Relaxed structures: P3221 SiO2(10-10) on Pnma LaGaO3(110)

2 cells of SiO2(10-10) on 1 of LaGaO3(110), with [0001] along [001]; the film is strained by +2.4% and −2.4% in the plane and −0.2% along its normal. The learned potential PET-MAD placed the film on the substrate, for up to three pairs of terminations. DFT then relaxed up to 6 Å on each side of the interface, with the rest of the substrate held and the rest of the film rigid, and the same atoms of each slab alone.

The interface (18 Ga, 18 La, 114 O and 30 Si atoms), relaxed in r2SCAN+rVV10:
180
Lattice="5.5103 0 0 0 9.5152 0 0 0 56" pbc="T T F"
O 2.406 6.041 7.17
O 4.608 8.413 7.245
La 0.14 6.249 7.302
O 4.757 4.139 7.432
Ga 3.097 4.709 8.225
Ga 5.481 9.45 8.422
O 1.237 1.104 9.065
O 4.123 5.893 9.322
La 2.917 7.907 9.25
O 3.028 3.272 9.44
O 0.554 7.936 9.44
O 4.084 0.525 9.522
La 0.02 3.222 9.471
O 1.294 5.295 9.53
Ga 2.732 1.595 10.374
Ga 0.038 6.351 10.567
O 4.102 7.419 11.381
O 1.475 2.617 11.541
O 2.372 0.034 11.591
La 5.49 0.003 11.598
O 5.122 4.748 11.622
La 2.717 4.785 11.631
O 4.228 2.115 11.658
O 1.328 6.92 11.888
Ga 0 3.183 12.723
Ga 2.755 7.941 12.723
O 4.277 8.883 13.559
La 2.784 1.526 13.745
O 1.233 4.294 13.798
O 3.137 6.325 13.803
O 0.382 1.625 13.885
O 3.988 3.656 13.89
La 0.028 6.424 13.943
O 1.522 8.583 14.129
Ga 0 0.01 14.965
Ga 2.755 4.767 14.965
O 3.988 0.952 15.801
La 5.482 3.11 15.987
O 1.522 5.878 16.04
O 5.129 7.91 16.046
O 2.374 3.209 16.127
O 4.277 5.24 16.132
La 2.727 8.009 16.186
O 1.233 0.652 16.372
Ga 2.755 1.594 17.207
Ga 0 6.352 17.207
O 4.277 2.536 18.043
La 2.784 4.695 18.229
O 1.233 7.463 18.282
O 3.137 9.494 18.288
La 0.028 0.078 18.428
O 0.382 4.794 18.369
O 3.988 6.825 18.374
O 1.522 2.236 18.614
Ga 0 3.178 19.449
Ga 2.755 7.936 19.449
O 3.988 4.12 20.285
O 5.129 1.563 20.53
La 5.482 6.279 20.471
O 1.522 9.047 20.525
O 2.374 6.378 20.611
O 4.277 8.409 20.616
La 2.727 1.662 20.67
O 1.233 3.821 20.856
Ga 0.018 0.015 21.686
Ga 2.74 4.782 21.667
O 4.192 5.839 22.553
O 1.303 1.059 22.714
O 3.108 3.197 22.808
La 2.806 7.891 22.752
O 4.072 0.563 22.904
La 0.019 3.235 22.946
O 1.463 5.447 22.945
O 0.406 8.019 22.931
Ga 0.03 6.371 23.849
Ga 2.771 1.56 23.991
O 1.382 2.45 24.907
O 5.283 4.809 24.891
La 0.078 0.188 24.959
La 2.565 4.477 25.043
O 2.462 9.405 24.958
O 4.264 2.22 25.118
O 4.345 7.499 25.089
O 1.612 6.737 25.299
Ga 2.705 7.987 26.089
Ga 4.863 3.122 26.653
La 5.424 6.215 26.927
O 3.764 4.567 27.027
O 0.982 3.895 27.297
O 1.069 8.551 27.294
O 3.577 7.474 27.676
O 4.461 1.85 27.932
O 1.99 1.113 28.6
O 1.789 5.862 28.742
Si 1.488 4.236 28.797
Si 1.305 9.185 28.775
Si 3.311 1.959 29.041
Si 2.968 6.944 29.086
O 2.746 3.452 29.361
O 5.435 9.179 29.622
O 2.286 8.25 29.715
O 0.211 4.16 29.807
O 4.104 6.238 29.984
O 3.798 1.478 30.507
Si 5.062 5.219 30.835
Si 4.979 0.483 30.937
O 0.736 1.322 31.491
O 0.728 6.121 31.482
O 4.295 4.396 31.983
O 4.386 9.014 32.071
O 1.942 3.384 32.643
O 1.939 8.144 32.656
Si 1.332 1.909 32.866
Si 1.328 6.674 32.875
Si 3.18 4.295 33.151
Si 3.18 9.053 33.151
O 2.558 1.005 33.383
O 2.558 5.762 33.383
O 0.134 1.925 33.957
O 0.134 6.683 33.957
O 3.808 3.765 34.538
O 3.808 8.523 34.538
Si 5.009 2.849 35.116
Si 5.009 7.606 35.116
O 0.699 3.765 35.693
O 0.699 8.523 35.693
O 4.376 1.923 36.275
O 4.376 6.681 36.275
O 1.947 1.006 36.848
O 1.947 5.764 36.848
Si 1.327 4.296 37.079
Si 1.327 9.053 37.079
Si 3.18 1.917 37.365
Si 3.18 6.674 37.365
O 2.558 3.384 37.597
O 2.558 8.141 37.597
O 0.134 4.304 38.171
O 0.134 9.061 38.171
O 3.808 1.387 38.752
O 3.808 6.144 38.752
Si 5.009 0.47 39.33
Si 5.009 5.227 39.33
O 0.699 1.387 39.907
O 0.699 6.144 39.907
O 4.376 4.302 40.489
O 4.376 9.06 40.489
O 1.947 3.385 41.062
O 1.947 8.143 41.062
Si 1.327 1.917 41.293
Si 1.327 6.675 41.293
Si 3.18 4.295 41.579
Si 3.18 9.053 41.579
O 2.558 1.005 41.811
O 2.558 5.762 41.811
O 0.134 1.925 42.385
O 0.134 6.683 42.385
O 3.8 3.758 42.967
O 3.8 8.515 42.967
Si 4.998 2.839 43.543
Si 4.998 7.597 43.543
O 0.666 3.756 44.157
O 0.666 8.514 44.157
O 4.372 1.907 44.703
O 4.372 6.664 44.703
O 1.933 1.008 45.232
O 1.933 5.766 45.232
Si 1.332 4.299 45.516
Si 1.332 9.056 45.516
Si 3.161 1.902 45.776
Si 3.161 6.66 45.776
O 2.557 3.374 46.015
O 2.557 8.132 46.015
O 0.18 4.398 46.659
O 0.18 9.156 46.659
O 3.762 1.315 47.157
O 3.762 6.073 47.157
Si 5.181 0.778 47.689
Si 5.181 5.536 47.689
O 0.421 1.323 48.877
O 0.421 6.081 48.877

The strained slab of P3221 SiO2(10-10) alone (60 O and 30 Si atoms), relaxed in r2SCAN+rVV10:
90
Lattice="5.5103 0 0 0 9.5152 0 0 0 34.56" pbc="T T F"
O 2.336 7.437 6.786
O 5.217 2.64 7.167
O 3.187 0.316 7.401
O 1.667 5.062 7.439
O 2.464 2.698 7.658
Si 3.828 1.824 7.793
Si 1.069 3.517 7.785
Si 2.713 6.256 7.925
Si 2.183 8.638 7.95
O 4.142 5.556 8.45
O 0.701 9.166 8.534
O 2.652 7.49 9.069
O 4.285 1.48 9.291
O 0.539 3.847 9.253
Si 5.146 5.109 9.7
Si 5.379 0.382 9.794
O 1.021 1.294 10.425
O 0.64 6.213 10.364
O 4.324 4.408 10.871
O 4.515 9.063 10.916
O 2.024 3.446 11.602
O 2.026 8.193 11.585
Si 1.407 6.706 11.741
Si 1.455 1.967 11.803
Si 3.287 4.343 12.054
Si 3.287 9.1 12.054
O 2.665 1.052 12.286
O 2.665 5.809 12.286
O 0.24 1.972 12.861
O 0.24 6.73 12.861
O 3.915 3.813 13.441
O 3.915 8.57 13.441
Si 5.116 2.896 14.019
Si 5.116 7.653 14.019
O 0.806 3.813 14.597
O 0.806 8.57 14.597
O 4.482 1.97 15.178
O 4.482 6.728 15.178
O 2.053 1.054 15.751
O 2.053 5.811 15.751
Si 1.433 4.343 15.983
Si 1.433 9.101 15.983
Si 3.287 1.964 16.268
Si 3.287 6.721 16.268
O 2.665 3.431 16.5
O 2.665 8.188 16.5
O 0.24 4.351 17.075
O 0.24 9.108 17.075
O 3.915 1.434 17.655
O 3.915 6.191 17.655
Si 5.116 0.517 18.233
Si 5.116 5.274 18.233
O 0.806 1.434 18.811
O 0.806 6.191 18.811
O 4.482 4.349 19.392
O 4.482 9.107 19.392
O 2.053 3.432 19.966
O 2.053 8.19 19.966
Si 1.433 1.964 20.197
Si 1.433 6.722 20.197
Si 3.287 4.343 20.483
Si 3.287 9.1 20.483
O 2.665 1.052 20.714
O 2.665 5.809 20.714
O 0.24 1.972 21.289
O 0.24 6.73 21.289
O 3.907 3.805 21.87
O 3.907 8.563 21.87
Si 5.105 2.886 22.446
Si 5.105 7.644 22.446
O 0.773 3.803 23.061
O 0.773 8.561 23.061
O 4.479 1.954 23.606
O 4.479 6.712 23.606
O 2.04 1.055 24.135
O 2.04 5.813 24.135
Si 1.439 4.346 24.419
Si 1.439 9.104 24.419
Si 3.268 1.949 24.679
Si 3.268 6.707 24.679
O 2.663 3.421 24.918
O 2.663 8.179 24.918
O 0.287 4.445 25.562
O 0.287 9.203 25.562
O 3.868 1.363 26.06
O 3.868 6.12 26.06
Si 5.287 0.826 26.592
Si 5.287 5.583 26.592
O 0.528 1.37 27.78
O 0.528 6.128 27.78

The interface (18 Ga, 18 La, 114 O and 30 Si atoms), relaxed in r2SCAN+rVV10:
180
Lattice="5.5103 0 0 0 9.5152 0 0 0 56" pbc="T T F"
O 5.397 8.693 6.981
La 0.134 6.468 7.347
O 2.514 6.509 7.555
O 0.97 4.206 7.686
Ga 0.012 0.022 8.521
Ga 2.568 4.84 8.511
O 4.361 5.676 9.223
O 1.175 1.106 9.441
O 4.014 0.464 9.539
O 3.152 3.285 9.496
La 2.814 7.848 9.518
O 0.387 7.913 9.547
La 0.051 3.336 9.601
O 1.58 5.501 10.004
Ga 2.762 1.634 10.483
Ga 0.005 6.353 10.718
O 3.995 7.277 11.505
La 5.508 0.012 11.711
O 1.499 2.657 11.698
O 2.408 0.038 11.752
O 4.237 2.099 11.805
O 5.149 4.754 11.78
La 2.75 4.775 11.916
O 1.208 7.063 12.093
Ga 0 3.183 12.886
Ga 2.755 7.941 12.886
O 4.277 8.883 13.722
La 2.784 1.526 13.908
O 0.382 1.625 14.048
O 1.233 4.294 13.961
O 3.137 6.325 13.967
O 3.988 3.656 14.053
La 0.028 6.424 14.107
O 1.522 8.583 14.292
Ga 0 0.01 15.128
Ga 2.755 4.767 15.128
O 3.988 0.952 15.964
La 5.482 3.11 16.15
O 1.522 5.878 16.203
O 5.129 7.91 16.209
O 2.374 3.209 16.29
O 4.277 5.24 16.295
La 2.727 8.009 16.349
O 1.233 0.652 16.535
Ga 2.755 1.594 17.37
Ga 0 6.352 17.37
O 4.277 2.536 18.206
La 2.784 4.695 18.392
O 1.233 7.463 18.446
O 0.382 4.794 18.532
O 3.988 6.825 18.537
O 3.137 9.494 18.451
La 0.028 0.078 18.591
O 1.522 2.236 18.777
Ga 0 3.178 19.613
Ga 2.755 7.936 19.613
O 3.988 4.12 20.448
La 5.482 6.279 20.634
O 5.129 1.563 20.693
O 1.522 9.047 20.688
La 2.727 1.662 20.833
O 2.374 6.378 20.774
O 4.277 8.409 20.78
O 1.233 3.821 21.019
Ga 2.759 4.766 21.838
Ga 0.01 0.008 21.857
O 4.237 5.783 22.653
O 1.298 1.046 22.912
La 2.766 7.867 22.887
O 3.137 3.161 22.988
O 0.336 7.976 23.016
O 4.051 0.51 23.102
La 0.046 3.208 23.087
O 1.541 5.427 23.193
Ga 0.025 6.333 23.992
Ga 2.812 1.566 24.203
O 1.444 2.571 25.047
O 5.173 4.765 25.021
La 0.015 0.06 25.14
O 4.05 7.183 25.131
La 2.744 4.601 25.235
O 2.397 9.47 25.215
O 4.374 2.146 25.345
O 1.27 7.072 25.368
Ga 2.757 7.973 26.21
Ga 0.206 3.02 26.489
O 1.329 4.374 27.085
La 5.439 6.181 27.118
O 4.302 8.744 27.316
O 4.17 4.207 27.389
O 0.771 1.563 27.68
O 2.099 6.935 27.711
O 3.184 2.354 28.787
Si 1.811 1.495 28.912
Si 3.716 3.849 28.892
Si 3.955 8.829 28.9
O 2.502 9.514 29.127
Si 2.43 6.491 29.244
O 3.869 7.221 29.33
O 2.642 4.921 29.501
O 5.041 4.006 29.843
O 5.152 9.168 29.952
O 1.245 7.012 30.203
O 1.216 2.016 30.332
Si 0.216 3.086 30.994
Si 0.228 8.025 30.984
O 4.507 2.258 31.649
O 4.618 7.111 31.706
O 0.966 3.985 32.127
O 1 8.844 32.131
O 3.36 0.204 32.816
O 3.328 5.001 32.772
Si 3.946 1.685 33.028
Si 3.963 6.465 33.019
Si 2.102 4.065 33.298
Si 2.102 8.823 33.298
O 2.724 2.598 33.53
O 2.724 7.356 33.53
O 5.149 1.678 34.104
O 5.149 6.436 34.104
O 1.474 4.595 34.685
O 1.474 9.353 34.685
Si 0.273 0.754 35.263
Si 0.273 5.512 35.263
O 4.583 4.595 35.84
O 4.583 9.353 35.84
O 0.906 1.679 36.422
O 0.906 6.437 36.422
O 3.336 2.596 36.995
O 3.336 7.354 36.995
Si 3.956 4.065 37.227
Si 3.956 8.822 37.227
Si 2.102 1.686 37.513
Si 2.102 6.444 37.513
O 2.724 0.219 37.744
O 2.724 4.977 37.744
O 5.149 4.057 38.319
O 5.149 8.814 38.319
O 1.474 2.216 38.899
O 1.474 6.974 38.899
Si 0.273 3.133 39.477
Si 0.273 7.891 39.477
O 4.583 2.216 40.055
O 4.583 6.974 40.055
O 0.906 4.058 40.636
O 0.906 8.816 40.636
O 3.336 0.218 41.21
O 3.336 4.975 41.21
Si 3.956 1.686 41.441
Si 3.956 6.443 41.441
Si 2.102 4.065 41.727
Si 2.102 8.823 41.727
O 2.724 2.598 41.958
O 2.724 7.356 41.958
O 5.149 1.678 42.533
O 5.149 6.436 42.533
O 1.482 4.603 43.114
O 1.482 9.36 43.114
Si 0.284 0.764 43.69
Si 0.284 5.521 43.69
O 4.616 4.604 44.305
O 4.616 9.362 44.305
O 0.91 1.696 44.85
O 0.91 6.454 44.85
O 3.349 2.595 45.379
O 3.349 7.352 45.379
Si 3.95 4.062 45.663
Si 3.95 8.819 45.663
Si 2.121 1.701 45.923
Si 2.121 6.459 45.923
O 2.725 0.229 46.162
O 2.725 4.986 46.162
O 5.102 3.962 46.806
O 5.102 8.72 46.806
O 1.521 2.287 47.304
O 1.521 7.045 47.304
Si 0.101 2.824 47.836
Si 0.101 7.582 47.836
O 4.861 2.28 49.024
O 4.861 7.038 49.024

The interface (18 Ga, 18 La, 114 O and 30 Si atoms), relaxed in r2SCAN+rVV10:
180
Lattice="5.5103 0 0 0 9.5152 0 0 0 56" pbc="T T F"
O 5.102 1.419 7.21
La 2.829 1.563 7.311
O 1.742 3.719 7.338
O 1.872 9.005 7.424
Ga 0.242 0.059 8.274
Ga 2.757 4.683 8.458
O 4.142 5.788 8.886
La 0.157 3.271 9.343
La 2.728 7.884 9.323
O 3.957 0.415 9.421
O 1.26 1.199 9.444
O 3.316 3.125 9.404
O 0.288 8.027 9.44
O 1.483 5.425 9.639
Ga 5.452 6.349 10.392
Ga 2.823 1.587 10.54
O 4.006 7.24 11.356
O 5.127 4.717 11.49
La 5.478 9.436 11.513
O 1.574 2.729 11.595
O 2.393 0.014 11.657
O 4.303 2.026 11.712
La 2.724 4.856 11.759
O 1.244 6.99 11.854
Ga 0 3.183 12.724
Ga 2.755 7.941 12.724
O 4.277 8.883 13.56
La 2.784 1.526 13.746
O 1.233 4.294 13.799
O 3.137 6.325 13.805
O 0.382 1.625 13.886
O 3.988 3.656 13.891
La 0.028 6.424 13.945
O 1.522 8.583 14.13
Ga 0 0.01 14.966
Ga 2.755 4.767 14.966
O 3.988 0.952 15.802
La 5.482 3.11 15.988
O 1.522 5.878 16.041
O 5.129 7.91 16.047
O 2.374 3.209 16.128
O 4.277 5.24 16.133
La 2.727 8.009 16.187
O 1.233 0.652 16.373
Ga 2.755 1.594 17.208
Ga 0 6.352 17.208
O 4.277 2.536 18.044
La 2.784 4.695 18.23
O 1.233 7.463 18.284
O 3.137 9.494 18.289
La 0.028 0.078 18.429
O 0.382 4.794 18.37
O 3.988 6.825 18.375
O 1.522 2.236 18.615
Ga 0 3.178 19.451
Ga 2.755 7.936 19.451
O 3.988 4.12 20.286
O 5.129 1.563 20.531
La 5.482 6.279 20.472
O 1.522 9.047 20.526
O 2.374 6.378 20.612
O 4.277 8.409 20.618
La 2.727 1.662 20.671
O 1.233 3.821 20.857
Ga 2.745 4.763 21.675
Ga 5.496 9.497 21.689
O 3.134 3.127 22.712
O 4.179 5.699 22.677
O 3.974 0.476 22.84
O 1.21 1.072 22.826
O 0.317 7.894 22.782
La 2.747 7.854 22.776
La 0.041 3.251 22.891
O 1.466 5.343 23.023
Ga 2.768 1.598 23.876
Ga 0.057 6.324 24.01
O 4.263 2.163 25.038
O 1.646 2.842 24.964
O 5.253 4.668 24.998
La 2.852 4.918 25.028
O 1.522 7.051 25.005
O 4.124 7.255 25.015
La 5.476 9.398 24.96
O 2.492 0.011 25.089
Ga 0.055 3.086 26.106
Ga 2.75 7.921 26.177
O 0.55 1.138 26.694
La 2.733 1.698 26.973
O 3.992 3.899 27.317
O 3.882 9.046 27.286
O 2.007 7.022 27.643
O 1.101 3.342 27.706
O 5.059 6.136 28.346
Si 4.332 4.725 28.696
Si 0.847 7.056 28.746
Si 4.5 9.397 28.743
O 4.744 1.509 28.842
Si 0.461 2.601 29.02
O 0.327 8.585 29.001
O 2.966 4.864 29.546
O 5.278 3.862 29.74
O 1.666 1.8 29.766
O 3.301 9.239 29.841
O 1.291 6.66 30.255
Si 2.573 0.851 30.754
Si 2.447 5.703 30.816
O 3.668 1.822 31.427
O 3.681 6.567 31.408
O 1.722 0.09 31.887
O 1.812 4.762 31.97
O 4.885 3.87 32.588
O 4.89 8.624 32.566
Si 4.279 2.399 32.797
Si 4.281 7.147 32.782
Si 0.622 0.021 33.069
Si 0.622 4.779 33.069
O 5.51 1.488 33.301
O 5.51 6.246 33.301
O 3.085 2.408 33.875
O 3.085 7.166 33.875
O 1.249 4.249 34.456
O 1.249 9.007 34.456
Si 2.45 3.332 35.033
Si 2.45 8.09 35.033
O 3.651 4.249 35.611
O 3.651 9.006 35.611
O 1.817 2.407 36.193
O 1.817 7.165 36.193
O 4.898 1.49 36.766
O 4.898 6.247 36.766
Si 4.278 0.022 36.997
Si 4.278 4.779 36.997
Si 0.622 2.4 37.283
Si 0.622 7.158 37.283
O 5.51 3.867 37.515
O 5.51 8.625 37.515
O 3.085 0.03 38.089
O 3.085 4.787 38.089
O 1.249 1.87 38.67
O 1.249 6.628 38.67
Si 2.45 0.953 39.248
Si 2.45 5.711 39.248
O 3.651 1.87 39.825
O 3.651 6.628 39.825
O 1.817 0.028 40.407
O 1.817 4.786 40.407
O 4.898 3.869 40.98
O 4.898 8.626 40.98
Si 4.278 2.401 41.211
Si 4.278 7.158 41.211
Si 0.622 0.021 41.497
Si 0.622 4.779 41.497
O 5.51 1.488 41.729
O 5.51 6.246 41.729
O 3.085 2.408 42.303
O 3.085 7.166 42.303
O 1.241 4.241 42.885
O 1.241 8.999 42.885
Si 2.439 3.323 43.461
Si 2.439 8.08 43.461
O 3.618 4.24 44.075
O 3.618 8.997 44.075
O 1.813 2.39 44.62
O 1.813 7.148 44.62
O 4.885 1.492 45.15
O 4.885 6.249 45.15
Si 4.284 0.025 45.434
Si 4.284 4.782 45.434
Si 0.602 2.385 45.693
Si 0.602 7.143 45.693
O 5.508 3.858 45.933
O 5.508 8.615 45.933
O 3.131 0.124 46.577
O 3.131 4.881 46.577
O 1.203 1.799 47.075
O 1.203 6.557 47.075
Si 2.622 1.262 47.606
Si 2.622 6.019 47.606
O 3.373 1.806 48.794
O 3.373 6.564 48.794
